Relaxed structures: Fd-3m ZnCr2O4(110) on Fd-3m Ge(110)

1 cell of ZnCr2O4(110) on 2 of Ge(110), with [1-10] along [001]; the film is strained by −2.9% and −4.1% in the plane and +3.0% along its normal. The learned potential PET-MAD placed the film on the substrate, for up to three pairs of terminations. DFT then relaxed up to 6 Å on each side of the interface, with the rest of the substrate held and the rest of the film rigid, and the same atoms of each slab alone.

The interface (28 Cr, 44 Ge, 4 H, 56 O and 14 Zn atoms), relaxed in r2SCAN+rVV10:
146
Lattice="0 5.658 0 -8.0016 0 0 0 0 57.6" pbc="T T F"
H -7.991 1.942 6.707
H -3.99 1.942 6.707
H -6 5.136 6.704
H -1.999 5.136 6.704
Ge -7.998 2.852 7.949
Ge -3.997 2.852 7.949
Ge -5.997 4.229 7.949
Ge -1.997 4.229 7.949
Ge -5.998 0.001 9.921
Ge -1.997 0.001 9.921
Ge -7.998 1.418 9.921
Ge -3.997 1.418 9.921
Ge -8 2.829 11.923
Ge -3.999 2.829 11.923
Ge -5.999 4.246 11.923
Ge -1.998 4.246 11.923
Ge -6.001 0 13.924
Ge -2 0 13.924
Ge -4.001 1.415 13.924
Ge 0 1.415 13.924
Ge -4.001 2.829 15.924
Ge 0 2.829 15.924
Ge -6.001 4.244 15.924
Ge -2 4.244 15.924
Ge -6.001 0 17.925
Ge -2 0 17.925
Ge -4.001 1.415 17.925
Ge 0 1.415 17.925
Ge -4.001 2.829 19.925
Ge 0 2.829 19.925
Ge -6.001 4.244 19.925
Ge -2 4.244 19.925
Ge -6.001 0 21.925
Ge -2 0 21.925
Ge -4.001 1.415 21.925
Ge 0 1.415 21.925
Ge -3.982 2.834 23.928
Ge -6.018 4.211 23.896
Ge -1.989 4.255 23.912
Ge -0.026 2.804 23.979
Ge -6.011 0.077 25.8
Ge -3.967 1.399 25.921
Ge -1.965 5.593 25.951
Ge -0.017 1.443 26.064
Ge -6.229 4.18 27.634
Ge -2.08 4.042 27.881
Ge -4.126 2.647 28.041
Ge -7.97 2.634 28.317
O -2.659 5.34 29.074
O -6.536 5.347 29.193
Cr -4.537 5.543 29.288
Cr -6.884 1.173 30.564
Zn -3.662 2.57 30.594
O -4.778 4.156 30.648
O -0.739 1.279 30.747
Cr -6.801 3.982 30.667
O -4.849 1.044 30.75
O -0.672 3.879 30.757
Zn -1.771 5.392 30.791
O -6.822 2.542 31.946
O -6.744 5.412 31.955
Cr -0.793 2.568 32.142
Cr -4.808 5.391 32.201
O -2.754 2.563 32.303
O -2.872 5.385 32.365
O -4.777 1.003 33.696
Cr -2.803 1.146 33.688
O -0.846 1.283 33.691
Zn -5.905 2.547 33.679
O -0.847 3.838 33.704
Cr -2.806 3.966 33.695
O -4.78 4.1 33.69
Zn -7.735 5.39 33.667
O -2.744 2.543 35.051
O -2.882 5.392 35.051
Cr -0.813 2.553 35.2
Cr -4.813 5.382 35.199
O -6.883 2.563 35.347
O -6.745 5.372 35.347
O -4.871 1.022 36.717
Cr -6.813 1.139 36.718
O -0.753 1.254 36.718
Zn -3.743 2.567 36.718
O -0.75 3.815 36.718
Cr -6.813 3.967 36.718
O -4.875 4.12 36.718
Zn -1.883 5.369 36.719
O -6.883 2.563 38.089
O -6.744 5.372 38.089
Cr -0.812 2.553 38.237
Cr -4.814 5.382 38.238
O -2.744 2.543 38.385
O -2.882 5.392 38.385
O -4.751 0.986 39.756
Cr -2.812 1.138 39.757
O -0.874 1.291 39.756
Zn -5.884 2.54 39.757
O -0.871 3.851 39.755
Cr -2.812 3.967 39.756
O -4.754 4.083 39.756
Zn -7.743 5.396 39.756
O -2.744 2.543 41.127
O -2.882 5.392 41.127
Cr -0.813 2.553 41.276
Cr -4.813 5.382 41.275
O -6.883 2.563 41.423
O -6.745 5.372 41.423
O -4.871 1.022 42.793
Cr -6.813 1.139 42.794
O -0.753 1.254 42.794
Zn -3.743 2.567 42.794
O -0.75 3.815 42.794
Cr -6.813 3.967 42.795
O -4.875 4.12 42.794
Zn -1.883 5.369 42.795
O -6.883 2.563 44.165
O -6.744 5.372 44.165
Cr -0.812 2.553 44.313
Cr -4.814 5.382 44.314
O -2.744 2.543 44.461
O -2.882 5.392 44.461
O -4.756 1.024 45.815
Cr -2.789 1.123 45.83
O -0.865 1.296 45.839
O -0.87 3.815 45.834
Cr -2.788 3.984 45.823
O -4.751 4.077 45.812
Zn -7.804 5.383 45.788
Zn -5.93 2.552 45.85
O -2.743 2.554 47.16
O -2.911 5.381 47.224
Cr -4.812 5.38 47.279
O -6.717 5.379 47.405
Cr -0.852 2.556 47.464
O -6.872 2.556 47.591
Zn -3.879 2.55 48.608
Cr -6.946 1.037 48.794
O -4.974 1.065 48.831
O -0.753 1.217 48.827
O -0.754 3.892 48.827
O -4.969 4.038 48.839
Cr -6.945 4.069 48.799
Zn -1.913 5.384 49.202
O -6.642 5.382 50.231
Cr -4.768 5.386 50.207
O -3.098 5.403 50.684

The strained slab of Fd-3m ZnCr2O4(110) alone (28 Cr, 56 O and 14 Zn atoms), relaxed in r2SCAN+rVV10:
98
Lattice="0 5.658 0 -8.0016 0 0 0 0 34.56" pbc="T T F"
O -3.022 5.265 6.604
Cr -4.634 0.482 6.744
O -6.594 0.655 6.692
Zn -1.795 0.563 7.814
O -4.682 2.015 7.874
Zn -3.481 3.69 7.865
Cr -6.803 2.026 7.992
O -0.682 2.089 8.022
O -0.659 4.715 8.034
Cr -6.866 4.989 8.128
O -4.909 5.009 8.188
O -6.811 3.471 9.33
O -6.663 0.745 9.389
Cr -0.761 3.424 9.444
Cr -4.705 0.749 9.55
O -2.776 0.675 9.64
O -2.71 3.5 9.631
O -4.693 1.997 11.036
Cr -2.733 2.093 10.999
O -0.789 2.216 11.036
Zn -5.833 3.536 11.001
O -0.78 4.75 10.985
Cr -2.73 4.923 10.995
O -4.706 5.096 11.001
Zn -7.716 0.661 11.055
O -2.805 0.692 12.373
O -2.667 3.502 12.373
Cr -4.737 0.683 12.521
Cr -0.736 3.512 12.522
O -6.668 0.672 12.669
O -6.806 3.521 12.669
Zn -1.807 0.669 14.041
O -4.795 1.98 14.04
Cr -6.737 2.097 14.041
O -0.677 2.213 14.04
Zn -3.666 3.525 14.04
O -0.673 4.774 14.04
Cr -6.737 4.926 14.041
O -4.799 5.079 14.04
O -6.668 0.672 15.411
O -6.806 3.521 15.411
Cr -4.737 0.683 15.56
Cr -0.736 3.512 15.559
O -2.805 0.692 15.707
O -2.667 3.501 15.707
Zn -7.667 0.696 17.078
O -4.674 1.944 17.078
Cr -2.736 2.096 17.079
O -0.798 2.25 17.078
Zn -5.808 3.498 17.079
O -0.794 4.809 17.078
Cr -2.736 4.926 17.079
O -4.678 5.042 17.078
O -2.805 0.692 18.449
O -2.667 3.502 18.449
Cr -4.737 0.683 18.597
Cr -0.736 3.512 18.598
O -6.668 0.672 18.745
O -6.806 3.521 18.745
Zn -1.807 0.669 20.117
O -4.795 1.98 20.116
Cr -6.737 2.097 20.117
O -0.677 2.213 20.116
Zn -3.666 3.525 20.116
O -0.673 4.774 20.116
Cr -6.737 4.926 20.117
O -4.799 5.079 20.116
O -6.668 0.672 21.487
O -6.806 3.521 21.487
Cr -4.737 0.683 21.636
Cr -0.736 3.512 21.635
O -2.805 0.692 21.783
O -2.667 3.501 21.783
Zn -7.728 0.684 23.11
O -4.679 1.983 23.137
Cr -2.712 4.942 23.145
O -4.675 5.036 23.134
Cr -2.712 2.081 23.152
O -0.789 2.254 23.161
Zn -5.854 3.51 23.172
O -0.793 4.773 23.156
O -2.834 0.682 24.546
O -2.666 3.513 24.482
Cr -4.736 0.68 24.602
O -6.641 0.679 24.727
Cr -0.776 3.514 24.786
O -6.795 3.514 24.913
Zn -3.803 3.509 25.93
Cr -6.87 1.995 26.117
O -0.677 2.176 26.149
O -0.677 4.851 26.15
Cr -6.868 5.027 26.122
O -4.898 2.024 26.153
O -4.892 4.997 26.161
Zn -1.836 0.684 26.524
Cr -4.692 0.686 27.529
O -6.566 0.682 27.553
O -3.022 0.704 28.007
